Relaxed structures: R-3m LiPb(10-11) on C2/c Bi2Se3O10(11-1)

13 cells of LiPb(10-11) on 2 of Bi2Se3O10(11-1), with [12-3-4] along [011]; the film is strained by +1.3% and −2.3% in the plane and +0.8% along its normal. The learned potential PET-MAD placed the film on the substrate, for up to three pairs of terminations. DFT then relaxed up to 6 Å on each side of the interface, with the rest of the substrate held and the rest of the film rigid, and the same atoms of each slab alone.

The interface (32 Bi, 52 Li, 160 O, 52 Pb and 48 Se atoms), relaxed in r2SCAN+rVV10:
344
Lattice="5.9617 9.1611 0 -11.451 9.1611 0 0 0 50.4" pbc="T T F"
O -9.323 7.768 7.228
O -0.617 7.768 7.228
O -4.825 4.089 7.764
O -7.57 13.25 7.764
Se -8.86 7.093 8.608
Se -0.153 7.093 8.608
O -0.384 0.458 8.919
O -3.129 9.619 8.919
Se -8.611 12.945 9.01
Se 0.095 12.945 9.01
Bi -2.615 4.336 9.061
O -8.71 11.254 9.128
O -0.004 11.254 9.128
Bi -5.36 13.497 9.061
O -0.5 3.212 9.364
O -1.615 6.415 9.361
O -5.436 11.091 9.447
O 3.27 11.091 9.447
O -3.245 12.374 9.364
O -4.36 15.576 9.361
Se -1.036 1.677 9.757
Se -3.781 10.838 9.757
O -6.067 7.894 9.851
O 2.639 7.893 9.851
O -8.895 8.398 9.864
O -0.189 8.398 9.864
O -4.587 4.078 10.264
O -7.332 13.239 10.264
Bi -7.522 9.993 10.5
Bi 1.185 9.993 10.5
O -2.361 4.631 11.238
Bi -2.186 8.18 11.191
O -5.106 13.793 11.238
Bi -4.931 17.342 11.191
O -0.814 1.358 11.36
Se -5.889 7.259 11.352
Se 2.817 7.259 11.352
O -3.559 10.519 11.36
O -6.582 5.792 11.646
O 2.124 5.792 11.646
O -4.29 6.98 11.695
O 4.416 6.98 11.695
Se -0.801 4.999 11.961
O -9.335 9.7 12.005
O -0.629 9.7 12.005
Se -3.545 14.161 11.961
O -9.087 12.245 12.139
O -0.381 12.245 12.139
O -0.969 6.65 12.326
O -6.547 8.422 12.347
O 2.159 8.422 12.347
O -3.714 15.812 12.326
Bi -4.58 4.426 12.498
Bi -7.324 13.588 12.498
O -6.443 11.436 12.626
O 2.264 11.436 12.626
Se -9.881 11.044 13.032
Se -1.175 11.044 13.032
O -1.144 4.235 13.427
O -3.889 13.396 13.427
O -2.66 8.645 13.507
O -5.405 17.806 13.507
Se -5.361 11.079 13.903
Se 3.346 11.079 13.903
O -8.859 10.657 14.33
O -0.152 10.657 14.33
Bi -7.978 8.562 14.422
Bi 0.728 8.562 14.422
O -3.046 6.185 14.479
O -5.791 15.346 14.479
O 2.883 4.436 14.575
O 0.139 13.597 14.575
O -6.15 9.829 14.749
O 2.557 9.829 14.749
O 0.532 5.816 14.94
Se -3.072 7.838 14.929
O -2.212 14.977 14.94
Se -5.816 16.999 14.929
O -3.11 3.21 15
O -5.855 12.371 15
O -5.964 7.121 15.182
O 2.742 7.121 15.182
O -0.129 2.677 15.37
Se -6.605 5.618 15.433
Se 2.101 5.618 15.433
O -2.874 11.838 15.37
Bi -1.593 4.806 15.556
Bi -4.337 13.967 15.556
O -1.487 7.909 15.705
O -4.232 17.07 15.705
O -7.875 8.992 16.65
O 0.831 8.992 16.65
Bi -7.769 12.094 16.799
Bi 0.937 12.094 16.799
Se -0.012 2.122 16.922
Se -2.757 11.283 16.922
O 2.219 5.062 16.986
O -0.526 14.223 16.986
O -0.653 0.618 17.173
O -3.398 9.779 17.173
O -3.507 4.529 17.355
Se -6.29 9.062 17.426
Se 2.416 9.062 17.426
O -9.894 11.084 17.416
O -1.188 11.084 17.416
O -6.252 13.69 17.355
O -3.212 7.072 17.606
O -5.957 16.233 17.606
O -0.794 3.303 17.78
O -3.539 12.464 17.78
Bi -10.09 8.338 17.933
Bi -1.384 8.338 17.933
O -6.316 10.716 17.876
O 2.391 10.716 17.876
O -0.503 6.244 18.025
O -3.248 15.405 18.025
Se -4.001 5.822 18.452
Se -6.746 14.983 18.452
O -6.753 8.22 18.832
O 1.953 8.22 18.832
O -8.156 12.629 18.948
O 0.55 12.629 18.948
Se 0.543 5.866 19.329
Se -2.201 15.027 19.329
Bi -2.074 3.35 19.848
O -2.955 5.444 19.756
Bi -4.819 12.511 19.848
O -5.699 14.606 19.756
O -8.593 10.134 19.905
O 0.113 10.134 19.905
O -2.664 8.385 20
O -5.408 17.546 20
O -0.246 4.616 20.175
O -2.991 13.777 20.175
O -8.657 7.159 20.426
O 0.049 7.159 20.426
O -5.015 9.765 20.365
O 3.692 9.765 20.365
Se -8.619 11.787 20.355
Se 0.087 11.787 20.355
O -0.06 1.909 20.607
O -2.805 11.07 20.607
O -5.676 6.626 20.795
O 3.03 6.626 20.795
Se -3.446 9.567 20.858
Se 5.26 9.567 20.858
Bi -7.14 8.755 20.981
Bi 1.567 8.755 20.981
O -7.034 11.857 21.13
O 1.672 11.857 21.13
O -1.971 3.78 22.076
O -4.716 12.941 22.076
Bi -1.866 6.882 22.225
Bi -4.61 16.043 22.225
Se -5.559 6.07 22.348
Se 3.147 6.07 22.348
O -3.329 9.011 22.411
O 5.378 9.011 22.411
O 2.506 4.567 22.599
O -0.239 13.728 22.599
O -3.99 5.872 22.841
O -9.054 8.478 22.781
O -0.348 8.478 22.781
O -6.735 15.033 22.841
Se -0.386 3.85 22.852
Se -3.131 13.011 22.852
O -8.759 11.021 23.032
O -0.053 11.021 23.032
O -6.341 7.252 23.206
O 2.365 7.252 23.206
O -0.412 5.503 23.302
O -3.156 14.665 23.302
Bi -6.931 12.287 23.358
Bi 1.775 12.287 23.358
O -6.051 10.193 23.451
O 2.656 10.193 23.451
Se -9.549 9.771 23.877
Se -0.842 9.771 23.877
O -0.781 3.017 24.283
O -3.548 12.196 24.287
O -2.272 7.437 24.352
O -5.038 16.571 24.364
Se -4.989 9.818 24.723
Se 3.756 9.811 24.676
O -8.537 9.304 25.172
O 0.187 9.359 25.178
O -2.587 4.928 25.291
Bi -7.663 7.065 25.296
O -5.515 14.023 25.254
Bi 1.082 7.159 25.355
O 2.895 8.637 25.511
O -5.885 8.679 25.607
O -8.223 12.233 25.672
O 0.529 12.21 25.652
O -5.485 5.748 25.829
O 3.189 5.784 25.801
Se -2.571 6.587 25.791
O -5.473 11.125 25.792
O 3.27 11.101 25.789
O -1.765 13.698 25.757
Se -5.33 15.668 25.776
O 0.928 4.598 25.867
Se -0.22 13.512 26.35
O -3.727 15.441 26.344
Bi -1.249 3.609 26.44
Se 2.503 4.396 26.368
Bi -3.964 12.881 26.378
O -1.018 6.653 26.514
O -2.302 10.845 26.611
O 0.556 1.629 26.671
Bi -7.31 10.326 27.139
Bi 1.471 10.476 27.253
O -7.216 7.431 27.44
O 1.628 7.547 27.511
O -3.386 3.069 27.949
Se 3.337 7.86 27.892
O 2.562 4.21 27.989
Se -5.549 7.661 27.99
O -0.255 13.286 27.964
O -2.722 8.63 28.138
Se -2.219 10.188 28.118
Se 0.619 1.031 28.204
O -6.158 11.907 28.177
O -5.448 17.824 28.26
O -2.402 5.32 28.429
Li -1.591 7.034 28.43
O -5.501 14.386 28.363
O 3.028 9.469 28.529
O -5.857 9.277 28.563
O -0.66 10.27 28.729
O -9.257 10.197 28.791
O -0.293 2.036 29.15
O -3.21 11.119 29.078
Se -6.38 13.274 29.235
Se -3.345 4.23 29.283
O 3.654 6.96 29.262
Li -5.7 16.176 29.275
O -5.545 6.826 29.436
Li -6.461 5.185 29.548
Li 2.518 5.456 29.511
Li -5.037 10.742 29.471
Li 3.92 10.632 29.833
O -2.276 3.396 30.269
Li -3.242 12.55 30.29
Li -0.373 3.606 30.432
O -5.299 12.593 30.429
Bi -2.987 15.693 30.374
Li -0.358 9.526 30.501
Bi 0.315 6.771 30.559
Li -9.109 9.567 30.693
Li -6.404 7.695 30.879
Li -6.657 12.092 31.824
Li -4.742 13.92 31.766
Pb 2.371 8.142 32.528
Pb -1.742 13.781 32.739
Pb -0.637 1.032 32.798
Pb 1.919 3.131 32.838
Pb -2.382 8.738 32.833
Pb 0.305 10.956 32.949
Pb -4.9 6.466 33.035
Pb -7.06 14.744 33.013
Pb -4.264 16.586 33.047
Pb -7.156 9.508 33.052
Pb -3.018 3.769 33.169
Pb -0.34 5.672 33.184
Pb -4.349 11.297 33.275
Li -7.556 6.998 34.675
Li 0.077 8.409 34.693
Li -9.691 9.862 34.702
Li 2.796 10.406 34.707
Li -7.039 12.024 34.729
Li -4.312 14.021 34.706
Li -0.425 3.298 34.779
Li 2.195 5.616 34.788
Li 4.825 7.815 34.775
Li -4.799 8.948 34.836
Li -2.002 11.176 34.843
Li 0.51 13.317 34.845
Li -2.655 6.37 34.856
Pb -0.728 1.002 36.518
Pb 1.987 3.117 36.518
Pb -2.912 3.821 36.518
Pb -0.197 5.935 36.518
Pb -5.096 6.64 36.518
Pb 2.519 8.05 36.518
Pb -2.38 8.754 36.518
Pb -7.28 9.459 36.518
Pb 0.335 10.868 36.518
Pb -4.564 11.573 36.518
Pb -1.849 13.687 36.518
Pb -6.748 14.392 36.518
Pb -4.033 16.506 36.518
Li -0.462 3.476 38.292
Li 2.254 5.59 38.292
Li -2.645 6.294 38.292
Li -7.545 6.999 38.292
Li 4.969 7.704 38.292
Li 0.07 8.409 38.292
Li -4.829 9.113 38.292
Li -9.729 9.818 38.292
Li 2.785 10.523 38.292
Li -2.114 11.227 38.292
Li -7.013 11.932 38.292
Li 0.601 13.341 38.292
Li -4.298 14.046 38.292
Pb -0.729 1.012 40.042
Pb 1.986 3.126 40.042
Pb -2.913 3.831 40.042
Pb -0.198 5.945 40.042
Pb -5.097 6.65 40.042
Pb 2.517 8.059 40.042
Pb -2.382 8.764 40.042
Pb -7.281 9.469 40.042
Pb 0.333 10.878 40.042
Pb -4.566 11.583 40.042
Pb -1.85 13.697 40.042
Pb -6.75 14.402 40.042
Pb -4.034 16.516 40.042
Li -0.465 3.48 41.657
Li 2.25 5.594 41.657
Li -2.65 6.299 41.657
Li -7.549 7.004 41.657
Li 4.965 7.709 41.657
Li 0.066 8.413 41.657
Li -4.833 9.118 41.657
Li -9.733 9.823 41.657
Li 2.781 10.527 41.657
Li -2.118 11.232 41.657
Li -7.017 11.937 41.657
Li 0.597 13.346 41.657
Li -4.302 14.051 41.657
Pb -0.739 1.014 43.41
Pb 1.976 3.128 43.41
Pb -2.923 3.832 43.41
Pb -0.208 5.946 43.41
Pb -5.107 6.651 43.41
Pb 2.508 8.061 43.41
Pb -2.392 8.765 43.41
Pb -7.291 9.47 43.41
Pb 0.324 10.879 43.41
Pb -4.575 11.584 43.41
Pb -1.86 13.698 43.41
Pb -6.759 14.403 43.41
Pb -4.044 16.517 43.41

The strained slab of R-3m LiPb(10-11) alone (52 Li and 52 Pb atoms), relaxed in r2SCAN+rVV10:
104
Lattice="5.9617 9.1611 0 -11.451 9.1611 0 0 0 25.6" pbc="T T F"
Li -0.408 3.598 6.863
Li -5.307 4.303 6.863
Li 2.308 5.712 6.863
Li -2.592 6.417 6.863
Li -7.491 7.122 6.863
Li 5.023 7.826 6.863
Li 0.124 8.531 6.863
Li -4.776 9.236 6.863
Li -9.675 9.941 6.863
Li 2.839 10.645 6.863
Li -2.06 11.35 6.863
Li -6.96 12.055 6.863
Li -4.244 14.169 6.863
Pb -0.673 1.133 8.358
Pb 2.042 3.247 8.358
Pb -2.857 3.951 8.358
Pb -0.142 6.066 8.358
Pb -5.042 6.77 8.358
Pb 2.573 8.18 8.358
Pb -2.326 8.884 8.358
Pb -7.225 9.589 8.358
Pb 0.389 10.998 8.358
Pb -4.51 11.703 8.358
Pb -1.795 13.817 8.358
Pb -6.694 14.522 8.358
Pb -3.979 16.636 8.358
Li -0.404 3.598 10.106
Li -5.303 4.303 10.106
Li 2.311 5.712 10.106
Li -2.588 6.417 10.106
Li -7.487 7.122 10.106
Li 5.026 7.826 10.106
Li 0.127 8.531 10.106
Li -4.772 9.236 10.106
Li -9.671 9.94 10.106
Li 2.842 10.645 10.106
Li -2.057 11.35 10.106
Li -6.956 12.054 10.106
Li -4.241 14.168 10.106
Pb -0.673 1.13 11.844
Pb 2.042 3.244 11.844
Pb -2.858 3.949 11.844
Pb -0.142 6.063 11.844
Pb -5.041 6.767 11.844
Pb 2.573 8.177 11.844
Pb -2.326 8.882 11.844
Pb -7.225 9.586 11.844
Pb 0.389 10.996 11.844
Pb -4.51 11.7 11.844
Pb -1.795 13.814 11.844
Pb -6.694 14.519 11.844
Pb -3.979 16.633 11.844
Li -0.407 3.603 13.619
Li -5.306 4.308 13.619
Li 2.308 5.717 13.619
Li -2.591 6.422 13.619
Li -7.49 7.126 13.619
Li 5.023 7.831 13.619
Li 0.124 8.536 13.619
Li -4.775 9.24 13.619
Li -9.674 9.945 13.619
Li 2.839 10.65 13.619
Li -2.06 11.355 13.619
Li -6.959 12.059 13.619
Li -4.244 14.173 13.619
Pb -0.675 1.139 15.369
Pb 2.04 3.254 15.369
Pb -2.859 3.958 15.369
Pb -0.143 6.072 15.369
Pb -5.043 6.777 15.369
Pb 2.572 8.187 15.369
Pb -2.327 8.891 15.369
Pb -7.226 9.596 15.369
Pb 0.388 11.005 15.369
Pb -4.511 11.71 15.369
Pb -1.796 13.824 15.369
Pb -6.695 14.529 15.369
Pb -3.98 16.643 15.369
Li -0.411 3.608 16.984
Li -5.31 4.312 16.984
Li 2.304 5.722 16.984
Li -2.595 6.426 16.984
Li -7.494 7.131 16.984
Li 5.019 7.836 16.984
Li 0.12 8.54 16.984
Li -4.779 9.245 16.984
Li -9.678 9.95 16.984
Li 2.835 10.655 16.984
Li -2.064 11.359 16.984
Li -6.963 12.064 16.984
Li -4.248 14.178 16.984
Pb -0.684 1.141 18.737
Pb 2.031 3.255 18.737
Pb -2.868 3.96 18.737
Pb -0.153 6.074 18.737
Pb -5.052 6.778 18.737
Pb 2.562 8.188 18.737
Pb -2.337 8.893 18.737
Pb -7.236 9.597 18.737
Pb 0.378 11.007 18.737
Pb -4.521 11.711 18.737
Pb -1.806 13.825 18.737
Pb -6.705 14.53 18.737
Pb -3.99 16.644 18.737

The strained slab of R-3m LiPb(10-11) alone (52 Li and 52 Pb atoms), relaxed in r2SCAN+rVV10:
104
Lattice="5.9617 9.1611 0 -11.451 9.1611 0 0 0 25.6" pbc="T T F"
Pb -1.398 1.713 6.822
Pb 1.209 3.926 6.825
Pb -3.694 4.643 6.819
Pb 3.89 6.091 6.822
Pb -0.844 6.604 6.822
Pb -5.819 7.402 6.825
Pb 1.874 8.712 6.821
Pb -3.185 9.599 6.818
Pb -7.974 10.175 6.819
Pb -0.482 11.738 6.827
Pb -5.202 12.234 6.828
Pb -2.509 14.362 6.816
Pb -4.843 17.368 6.826
Li -8.281 7.714 8.544
Li -0.658 9.167 8.454
Li 2.058 11.267 8.481
Li -7.74 12.7 8.491
Li -5.029 14.805 8.46
Li -1.204 4.198 8.606
Li -3.361 7.087 8.553
Li -10.444 10.609 8.617
Li -6.104 4.961 8.672
Li 1.534 6.338 8.7
Li 4.234 8.465 8.7
Li -5.549 9.845 8.666
Li -2.84 11.979 8.711
Pb -1.471 1.785 10.245
Pb 1.277 3.862 10.248
Pb -3.633 4.579 10.22
Pb -0.941 6.718 10.225
Pb 1.754 8.862 10.233
Pb -3.072 9.479 10.243
Pb -8.008 10.222 10.22
Pb -0.354 11.587 10.231
Pb -5.324 12.376 10.23
Pb -2.612 14.487 10.242
Pb -7.436 15.104 10.236
Pb -4.737 17.247 10.229
Pb -5.822 7.403 10.252
Li -1.185 4.23 11.98
Li -6.084 4.934 11.98
Li 1.53 6.344 11.98
Li -3.369 7.048 11.98
Li -8.268 7.753 11.98
Li 4.245 8.458 11.98
Li -0.654 9.162 11.98
Li -5.553 9.867 11.98
Li -10.452 10.572 11.98
Li 2.061 11.277 11.98
Li -2.838 11.981 11.98
Li -7.737 12.686 11.98
Li -5.022 14.8 11.98
Pb -1.45 1.77 13.754
Pb 1.265 3.884 13.754
Pb -3.634 4.589 13.754
Pb -0.919 6.703 13.754
Pb -5.818 7.407 13.754
Pb 1.796 8.817 13.754
Pb -3.103 9.521 13.754
Pb -8.002 10.226 13.754
Pb -0.388 11.636 13.754
Pb -5.287 12.34 13.754
Pb -2.572 14.454 13.754
Pb -7.471 15.159 13.754
Pb -4.756 17.273 13.754
Li -1.181 4.243 15.499
Li -6.08 4.948 15.499
Li 1.535 6.357 15.499
Li -3.365 7.062 15.499
Li -8.264 7.767 15.499
Li 4.25 8.471 15.499
Li -0.649 9.176 15.499
Li -5.548 9.881 15.499
Li -10.448 10.585 15.499
Li 2.066 11.29 15.499
Li -2.833 11.995 15.499
Li -7.732 12.7 15.499
Li -5.017 14.814 15.499
Pb -1.451 1.779 17.254
Pb 1.264 3.893 17.254
Pb -3.635 4.598 17.254
Pb -0.919 6.712 17.254
Pb -5.819 7.417 17.254
Pb 1.796 8.826 17.254
Pb -3.103 9.531 17.254
Pb -8.003 10.235 17.254
Pb -0.388 11.645 17.254
Pb -5.287 12.35 17.254
Pb -2.572 14.464 17.254
Pb -7.471 15.168 17.254
Pb -4.756 17.283 17.254
Li -1.185 4.245 18.752
Li -6.084 4.949 18.752
Li 1.53 6.359 18.752
Li -3.369 7.063 18.752
Li -8.268 7.768 18.752
Li 4.245 8.473 18.752
Li -0.654 9.178 18.752
Li -5.553 9.882 18.752
Li -10.452 10.587 18.752
Li 2.061 11.292 18.752
Li -2.838 11.996 18.752
Li -7.737 12.701 18.752
Li -5.022 14.815 18.752

The interface (32 Bi, 52 Li, 160 O, 52 Pb and 48 Se atoms), relaxed in r2SCAN+rVV10:
344
Lattice="5.9617 9.1611 0 -11.451 9.1611 0 0 0 50.4" pbc="T T F"
O -5.656 7.754 6.92
O 3.05 7.754 6.92
O -2.518 5.497 8.325
O -5.263 14.659 8.325
Se -5.994 7.432 8.458
Se 2.712 7.432 8.458
Bi -2.471 7.984 8.595
Bi -5.216 17.145 8.595
O -6.592 5.893 8.738
O 2.115 5.893 8.738
O -9.827 9.838 8.754
O -1.121 9.838 8.754
Se -0.964 5.24 8.974
O -9.145 12.326 9.03
O -0.439 12.326 9.03
Se -3.709 14.401 8.974
O -6.965 8.564 9.157
O 1.741 8.564 9.157
O -4.566 7.364 9.361
O 4.14 7.364 9.361
O -0.781 6.895 9.502
O -3.526 16.056 9.502
Bi -4.807 4.51 9.555
Bi -7.552 13.672 9.555
O -6.483 11.663 9.705
O 2.223 11.663 9.705
Se -10.004 11.104 9.873
Se -1.298 11.104 9.873
O -1.273 4.344 10.38
O -4.018 13.506 10.38
O -2.664 8.704 10.609
O -5.409 17.865 10.609
Se -5.41 11.156 10.892
Se 3.296 11.156 10.892
O -8.922 10.63 11.131
O -0.216 10.63 11.131
Bi -7.989 8.632 11.293
Bi 0.717 8.632 11.293
O -3.068 6.188 11.51
O -5.812 15.349 11.51
O -8.502 13.623 11.579
O 0.204 13.623 11.579
O -6.193 9.863 11.681
O 2.513 9.863 11.681
O 0.574 5.755 11.882
O -2.17 14.916 11.882
Se -3.113 7.814 12.012
Se -5.857 16.975 12.012
O -3.027 3.176 12.138
O -5.772 12.337 12.138
O -5.937 7.121 12.214
O 2.769 7.121 12.214
O -0.115 2.681 12.372
Se -6.597 5.646 12.443
Se 2.11 5.645 12.443
O -2.859 11.842 12.372
Bi -1.572 4.812 12.577
Bi -4.317 13.973 12.577
O -1.515 7.892 12.72
O -4.26 17.053 12.72
O -7.875 8.992 13.642
O 0.831 8.992 13.642
Bi -7.769 12.094 13.791
Bi 0.937 12.094 13.791
Se -0.012 2.122 13.914
Se -2.757 11.283 13.914
O 2.219 5.062 13.977
O -0.526 14.223 13.977
O -0.653 0.618 14.165
O -3.398 9.779 14.165
O -3.507 4.529 14.347
O -6.252 13.69 14.347
Se -6.29 9.062 14.418
Se 2.416 9.062 14.418
O -9.894 11.084 14.407
O -1.188 11.084 14.407
O -3.212 7.072 14.598
O -5.957 16.233 14.598
O -0.794 3.303 14.772
O -3.539 12.464 14.772
Bi -10.09 8.338 14.924
Bi -1.384 8.338 14.924
O -6.316 10.716 14.867
O 2.391 10.716 14.867
O -0.503 6.244 15.017
O -3.248 15.405 15.017
Se -4.001 5.822 15.443
Se -6.746 14.983 15.443
O -6.753 8.22 15.824
O 1.953 8.22 15.824
O -8.156 12.629 15.94
O 0.55 12.629 15.94
Se 0.543 5.866 16.32
Se -2.201 15.027 16.32
O -2.955 5.444 16.747
O -5.699 14.606 16.747
Bi -2.074 3.35 16.839
Bi -4.819 12.511 16.839
O -8.593 10.134 16.896
O 0.113 10.134 16.896
O -2.664 8.385 16.992
O -5.408 17.546 16.992
O -0.246 4.616 17.166
O -2.991 13.777 17.166
Se -8.619 11.787 17.346
Se 0.087 11.787 17.346
O -8.657 7.159 17.417
O 0.049 7.159 17.417
O -5.015 9.765 17.357
O 3.692 9.765 17.357
O -0.06 1.909 17.599
O -2.805 11.07 17.599
O -5.676 6.626 17.787
O 3.03 6.626 17.787
Se -3.446 9.567 17.85
Se 5.26 9.567 17.85
Bi -7.14 8.755 17.973
Bi 1.567 8.755 17.973
O -7.034 11.857 18.122
O 1.672 11.857 18.122
O -1.971 3.78 19.067
O -4.716 12.941 19.067
Bi -1.866 6.882 19.217
Bi -4.61 16.043 19.217
Se -5.559 6.07 19.339
Se 3.147 6.07 19.339
O -3.329 9.011 19.403
O 5.378 9.011 19.403
O 2.506 4.567 19.59
O -0.239 13.728 19.59
Se -0.386 3.85 19.843
O -3.99 5.872 19.833
O -9.054 8.478 19.772
O -0.348 8.478 19.772
Se -3.131 13.011 19.843
O -6.735 15.033 19.833
O -8.759 11.021 20.023
O -0.053 11.021 20.023
O -6.341 7.252 20.197
O 2.365 7.252 20.197
O -0.412 5.503 20.293
O -3.156 14.665 20.293
O -6.051 10.193 20.442
O 2.656 10.193 20.442
Bi -6.931 12.287 20.35
Bi 1.775 12.287 20.35
Se -9.549 9.771 20.869
Se -0.842 9.771 20.869
O -0.849 3.007 21.249
O -3.594 12.169 21.249
O -2.252 7.417 21.365
O -4.997 16.578 21.365
Se -5.004 9.815 21.746
Se 3.702 9.815 21.746
O -8.502 9.393 22.173
O 0.204 9.393 22.173
O -2.69 4.921 22.322
Bi -7.621 7.298 22.265
Bi 1.085 7.298 22.265
O -5.434 14.082 22.322
O -8.211 12.334 22.417
O 0.495 12.334 22.417
O -5.793 8.565 22.592
O 2.913 8.565 22.592
O 0.889 4.553 22.782
Se -2.715 6.575 22.772
O -5.498 11.108 22.843
O 3.208 11.108 22.843
O -1.856 13.714 22.782
Se -5.46 15.736 22.772
O -5.607 5.858 23.024
O 3.099 5.858 23.024
O 0.227 1.414 23.212
O -2.517 10.575 23.212
Se 2.458 4.354 23.275
Se -0.287 13.515 23.275
Bi -1.236 3.543 23.398
Bi -3.981 12.704 23.398
O -1.13 6.645 23.547
O -3.875 15.806 23.547
O -7.451 7.676 24.537
O 1.221 7.696 24.5
Bi -7.406 10.804 24.602
Bi 1.28 10.777 24.618
Se -2.432 9.988 24.743
Se 0.333 0.844 24.76
O -8.879 12.949 24.814
O -0.173 12.961 24.815
O -3.085 8.507 24.945
O -5.973 12.47 25.047
O -5.786 17.676 24.998
O -3.221 3.218 25.093
Se -5.786 7.827 25.115
Se 2.844 7.803 25.187
O -2.758 5.665 25.339
O -9.569 9.886 25.285
O -0.892 9.869 25.267
O -5.623 14.978 25.45
O -0.521 1.996 25.636
O -3.315 11.188 25.555
O 2.759 9.436 25.701
O -5.888 9.452 25.677
Bi -1.02 6.959 25.831
O -2.869 14.074 25.793
Bi -3.769 16.158 25.846
O -0.056 4.921 25.868
Se -3.597 4.484 26.237
Se -6.39 13.685 26.235
O 2.55 6.934 26.617
O -5.887 6.972 26.579
O -7.722 11.313 26.772
O 0.872 11.332 26.765
Se -1.83 13.775 27.13
Se 0.93 4.663 27.251
O -5.285 13.235 27.438
O -2.532 4.05 27.472
O -2.583 6.999 27.649
O -8.353 8.773 27.626
O 0.325 8.779 27.607
Bi -4.24 11.198 27.593
Bi -1.496 2.068 27.713
O -2.433 9.713 27.725
O -2.246 15.179 28.008
O -5.021 16.256 27.953
O 0.168 3.397 28.122
O 0.4 6.027 28.145
Se 0.484 10.429 28.145
O -2.623 12.555 28.056
Se -8.132 10.413 28.152
O 4.178 8.567 28.253
O -11.005 9.826 28.388
Bi -6.643 7.691 28.573
Se -2.736 8.325 28.601
Bi 1.944 7.686 28.666
Se -5.707 17.512 28.747
O -6.573 10.079 28.798
O 2.03 10.178 28.826
O -4.335 8.48 29.039
O -1.77 8.275 29.907
Pb -6.239 14.165 30.115
O -5.674 17.166 30.351
Pb -1.869 11.287 31.427
Pb -4.752 4.038 31.526
Pb 2.995 10.609 31.541
Pb -6.461 11.433 31.535
Pb 0.067 3.242 31.622
Pb 2.458 5.485 31.624
Pb -1.989 5.948 31.557
Pb -3.522 13.997 31.626
Pb -7.204 7.094 31.749
Pb 0.64 8.212 31.706
Pb -9.072 9.758 31.715
Li 5.518 9.069 31.836
Pb -4.313 9.152 31.793
Li -4.589 6.554 33.222
Li -1.83 8.684 33.308
Li 0.673 10.814 33.341
Li -6.249 14.384 33.276
Li 3.057 7.917 33.36
Li -8.861 12.243 33.38
Li -1.245 13.612 33.374
Li -3.631 16.454 33.412
Li -2.405 3.725 33.527
Li 0.276 5.794 33.529
Li -4.104 11.588 33.518
Li -6.774 9.448 33.63
Pb 3.379 10.383 34.924
Pb 0.077 3.248 34.968
Pb -4.856 4.117 35.028
Pb 2.793 5.509 35.041
Pb -2.18 6.274 35.009
Pb 0.573 8.352 35.045
Pb -9.353 9.787 35.001
Pb -1.645 11.163 35.039
Pb -3.826 14.016 35.035
Pb -6.004 16.884 34.98
Pb -7.016 6.909 35.059
Pb -4.293 8.99 35.096
Pb -6.524 11.958 35.09
Li -0.226 0.95 36.779
Li -2.409 3.769 36.779
Li 0.306 5.883 36.779
Li -4.593 6.587 36.779
Li 3.021 7.997 36.779
Li -1.878 8.701 36.779
Li -6.777 9.406 36.779
Li 0.837 10.816 36.779
Li -4.062 11.52 36.779
Li -8.961 12.225 36.779
Li -1.347 13.634 36.779
Li -6.246 14.339 36.779
Li -3.531 16.453 36.779
Pb 0.041 3.423 38.553
Pb -4.858 4.128 38.553
Pb 2.756 5.537 38.553
Pb -2.143 6.242 38.553
Pb -7.042 6.946 38.553
Pb 0.572 8.356 38.553
Pb -4.327 9.06 38.553
Pb -9.226 9.765 38.553
Pb 3.287 10.47 38.553
Pb -1.612 11.175 38.553
Pb -6.511 11.879 38.553
Pb -3.796 13.993 38.553
Pb -5.98 16.812 38.553
Li -0.221 0.963 40.299
Li -2.405 3.782 40.299
Li 0.31 5.896 40.299
Li -4.589 6.601 40.299
Li 3.026 8.01 40.299
Li -1.874 8.715 40.299
Li -6.773 9.42 40.299
Li 0.842 10.829 40.299
Li -4.058 11.534 40.299
Li -8.957 12.239 40.299
Li -1.342 13.648 40.299
Li -6.241 14.353 40.299
Li -3.526 16.467 40.299
Pb 0.04 3.432 42.053
Pb -4.859 4.137 42.053
Pb 2.755 5.546 42.053
Pb -2.144 6.251 42.053
Pb -7.043 6.956 42.053
Pb 0.571 8.365 42.053
Pb -4.328 9.07 42.053
Pb -9.227 9.774 42.053
Pb 3.287 10.479 42.053
Pb -1.613 11.184 42.053
Pb -6.512 11.889 42.053
Pb -3.796 14.003 42.053
Pb -5.98 16.822 42.053
Li -0.226 0.965 43.551
Li -2.409 3.784 43.551
Li 0.306 5.898 43.551
Li -4.593 6.603 43.551
Li 3.021 8.012 43.551
Li -1.878 8.717 43.551
Li -6.777 9.421 43.551
Li 0.837 10.831 43.551
Li -4.062 11.535 43.551
Li -8.961 12.24 43.551
Li -1.347 13.65 43.551
Li -6.246 14.354 43.551
Li -3.531 16.468 43.551
